Relaxed structures: Pnna BiNbO4(100) on C2/c SnNb2O6(100)

1 cell of BiNbO4(100) on 2 of SnNb2O6(100), with [001] along [010]; the film is strained by −2.1% and −4.9% in the plane and +2.7% along its normal. The learned potential PET-MAD placed the film on the substrate, for up to three pairs of terminations. DFT then relaxed up to 6 Å on each side of the interface, with the rest of the substrate held and the rest of the film rigid, and the same atoms of each slab alone.

The interface (14 Bi, 38 Nb, 128 O and 12 Sn atoms), relaxed in r2SCAN+rVV10:
192
Lattice="4.8764 0 0 0 11.1008 0 0 0 60.48" pbc="T T F"
Sn 1.002 0.714 7.368
Sn 1.002 6.264 7.368
O 1.975 4.568 8.141
O 1.975 10.118 8.141
O 2.613 1.699 8.262
O 2.613 7.249 8.262
O 4.797 0.149 9.218
O 4.797 5.699 9.218
O 0.109 2.809 9.31
O 0.109 8.359 9.31
Nb 3.534 1.459 9.813
Nb 1.266 4.153 9.777
Nb 3.534 7.009 9.813
Nb 1.266 9.704 9.777
O 2.186 0.389 10.703
O 2.714 3.182 10.675
O 2.186 5.939 10.703
O 2.714 8.733 10.675
O 4.595 1.603 11.738
O 0.252 4.394 11.678
O 4.595 7.154 11.738
O 0.252 9.945 11.678
Nb 1.17 0.624 12.58
Nb 3.706 3.4 12.58
Nb 1.17 6.175 12.58
Nb 3.706 8.95 12.58
O 2.236 2.053 13.038
O 2.641 4.829 13.038
O 2.236 7.604 13.038
O 2.641 10.379 13.038
O 0.387 0.192 14.237
O 4.489 2.967 14.237
O 0.387 5.742 14.237
O 4.489 8.517 14.237
Sn 3.736 1.088 15.473
Sn 1.141 3.863 15.473
Sn 3.736 6.638 15.473
Sn 1.141 9.413 15.473
O 0.387 1.984 16.709
O 4.489 4.759 16.709
O 0.387 7.534 16.709
O 4.489 10.309 16.709
O 2.236 0.122 17.908
O 2.641 2.897 17.908
O 2.236 5.672 17.908
O 2.641 8.448 17.908
Nb 1.17 1.551 18.366
Nb 3.706 4.326 18.366
Nb 1.17 7.101 18.366
Nb 3.706 9.877 18.366
O 4.569 0.594 19.216
O 0.307 3.369 19.216
O 4.569 6.145 19.216
O 0.307 8.92 19.216
O 2.131 1.731 20.269
O 2.745 4.506 20.269
O 2.131 7.281 20.269
O 2.745 10.057 20.269
Nb 3.608 0.774 21.119
Nb 1.268 3.55 21.119
Nb 3.608 6.325 21.119
Nb 1.268 9.1 21.119
O 4.674 2.203 21.577
O 0.203 4.978 21.577
O 4.674 7.754 21.577
O 0.203 10.529 21.577
O 2.825 0.342 22.776
O 2.051 3.117 22.776
O 2.825 5.892 22.776
O 2.051 8.667 22.776
Sn 1.298 1.238 24.012
Sn 3.579 4.013 24.012
Sn 1.298 6.788 24.012
Sn 3.579 9.563 24.012
O 2.825 2.134 25.248
O 2.051 4.909 25.248
O 2.825 7.684 25.248
O 2.051 10.459 25.248
O 4.674 0.272 26.447
O 0.203 3.047 26.447
O 4.674 5.822 26.447
O 0.203 8.598 26.447
Nb 3.609 1.697 26.897
Nb 1.279 4.471 26.907
Nb 3.614 7.255 26.901
Nb 1.278 10.022 26.917
O 2.745 3.503 27.737
O 2.15 0.726 27.79
O 2.154 6.28 27.779
O 2.734 9.061 27.757
O 4.564 1.879 28.806
O 0.305 4.659 28.783
O 4.564 7.447 28.821
O 0.286 10.211 28.812
Nb 3.767 3.667 29.642
Nb 1.181 0.953 29.669
Nb 1.181 6.515 29.659
Nb 3.733 9.225 29.696
O 2.234 2.383 30.132
O 2.621 5.057 30.129
O 2.246 7.923 30.169
O 2.607 10.622 30.166
O 0.507 0.496 31.337
O 4.579 3.296 31.27
O 0.497 5.965 31.274
O 4.548 8.905 31.346
Sn 1.37 4.258 32.022
Sn 1.205 9.934 32.231
O 0.049 4.551 33.85
O 1.79 6.746 33.867
O 4.791 10.376 33.944
O 2.22 0.829 34.15
Bi 3.427 2.931 34.243
Bi 3.171 8.464 34.151
Nb 0.926 5.689 35.088
Nb 0.949 0.162 35.252
O 0.019 1.862 35.6
O 2.369 4.321 35.606
O 1.897 9.364 35.603
O 4.386 6.83 35.688
O 4.793 4.448 36.633
O 1.97 6.703 36.646
O 4.649 10.504 36.887
O 2.094 0.659 36.951
Nb 3.415 5.601 37.298
Bi 0.989 8.441 37.532
Bi 0.959 2.811 37.585
Nb 3.408 0.045 38.116
O 4.134 1.804 38.498
O 2.348 4.665 38.5
O 4.444 6.518 38.514
O 2.676 9.385 38.508
O 0.152 3.902 39.554
O 1.778 7.286 39.56
O 2.204 0.724 39.818
O 4.611 10.464 39.814
Nb 0.965 5.593 40.033
Bi 3.463 2.819 40.529
Bi 3.343 8.37 40.531
Nb 0.966 0.044 41.026
O 2.191 4.906 41.247
O 4.604 6.272 41.239
O 0.148 1.731 41.503
O 1.777 9.453 41.507
O 4.212 3.901 42.472
O 2.591 7.284 42.472
O 2.167 0.724 42.736
O 4.633 10.459 42.732
Nb 3.404 5.594 42.951
Bi 0.904 2.821 43.444
Bi 1.029 8.37 43.447
Nb 3.404 0.044 43.942
O 2.173 4.915 44.164
O 4.64 6.277 44.158
O 4.219 1.734 44.418
O 2.59 9.455 44.424
O 0.152 3.902 45.389
O 1.778 7.286 45.395
O 4.611 10.464 45.65
O 2.204 0.724 45.654
Nb 0.965 5.593 45.869
Bi 3.463 2.819 46.364
Bi 3.343 8.37 46.367
Nb 0.966 0.044 46.861
O 2.191 4.906 47.082
O 4.604 6.272 47.075
O 0.148 1.731 47.339
O 1.777 9.453 47.343
O 2.356 0.974 48.406
O 4.128 3.839 48.367
O 2.674 7.347 48.369
O 4.449 10.215 48.404
Nb 3.398 5.592 48.79
Bi 0.928 2.856 49.327
Bi 0.998 8.336 49.325
Nb 3.404 0.043 49.606
O 2.098 4.958 49.946
O 4.69 6.232 49.96
O 4.825 1.139 50.281
O 1.992 10.037 50.283
O 4.817 3.798 51.245
O 2.409 1.335 51.309
O 1.952 7.386 51.264
O 4.402 9.859 51.302
Nb 0.947 5.592 51.676
Nb 0.964 0.05 51.926
Bi 3.303 8.4 52.55
Bi 3.482 2.811 52.563
O 2.114 4.698 52.752
O 4.663 6.425 52.782
O 0.132 1.177 53.082
O 1.808 9.994 53.071

The strained slab of Pnna BiNbO4(100) alone (14 Bi, 14 Nb and 56 O atoms), relaxed in r2SCAN+rVV10:
84
Lattice="4.8764 0 0 0 11.1008 0 0 0 33.6" pbc="T T F"
O 0.167 4.48 7.163
O 1.796 6.785 7.2
O 4.663 10.372 7.45
O 2.119 0.988 7.565
Bi 3.478 2.844 7.676
Bi 3.292 8.338 7.705
Nb 0.964 5.6 8.336
Nb 0.928 0.059 8.591
O 2.422 4.325 8.944
O 4.787 1.865 9.015
O 4.382 6.881 8.957
O 1.943 9.361 8.979
O 4.83 4.512 9.964
O 1.994 6.73 9.981
O 2.073 0.682 10.345
O 4.663 10.511 10.274
Nb 3.406 5.61 10.642
Bi 0.927 2.793 10.924
Bi 0.994 8.413 10.94
Nb 3.393 0.053 11.476
O 4.136 1.809 11.878
O 2.365 4.678 11.851
O 4.449 6.537 11.854
O 2.685 9.38 11.877
O 0.153 3.909 12.916
O 1.78 7.292 12.923
O 2.205 0.73 13.181
O 4.613 10.47 13.177
Nb 0.967 5.599 13.396
Bi 3.465 2.825 13.892
Bi 3.345 8.377 13.894
Nb 0.967 0.05 14.389
O 2.193 4.913 14.61
O 4.606 6.278 14.602
O 0.15 1.738 14.867
O 1.778 9.46 14.87
O 4.214 3.907 15.835
O 2.593 7.291 15.835
O 2.168 0.731 16.099
O 4.634 10.465 16.095
Nb 3.406 5.6 16.314
Bi 0.905 2.828 16.808
Bi 1.03 8.377 16.81
Nb 3.406 0.05 17.305
O 2.175 4.921 17.527
O 4.641 6.283 17.521
O 4.221 1.74 17.781
O 2.592 9.461 17.787
O 0.153 3.909 18.752
O 1.78 7.292 18.758
O 2.205 0.73 19.017
O 4.613 10.47 19.013
Nb 0.967 5.599 19.232
Bi 3.465 2.825 19.727
Bi 3.345 8.377 19.73
Nb 0.967 0.05 20.224
O 2.193 4.913 20.445
O 4.606 6.278 20.438
O 0.15 1.738 20.702
O 1.778 9.46 20.706
O 4.13 3.845 21.73
O 2.676 7.354 21.732
O 2.357 0.981 21.769
O 4.45 10.221 21.767
Nb 3.399 5.599 22.154
Bi 0.929 2.862 22.69
Bi 1 8.343 22.688
Nb 3.405 0.049 22.969
O 2.099 4.964 23.309
O 4.692 6.239 23.323
O 4.827 1.146 23.645
O 1.993 10.044 23.645
O 4.819 3.804 24.608
O 1.954 7.393 24.627
O 2.41 1.341 24.672
O 4.403 9.866 24.666
Nb 0.948 5.598 25.039
Nb 0.965 0.056 25.289
Bi 3.483 2.817 25.927
Bi 3.304 8.407 25.913
O 2.115 4.704 26.115
O 4.664 6.432 26.145
O 0.133 1.184 26.445
O 1.809 10 26.434
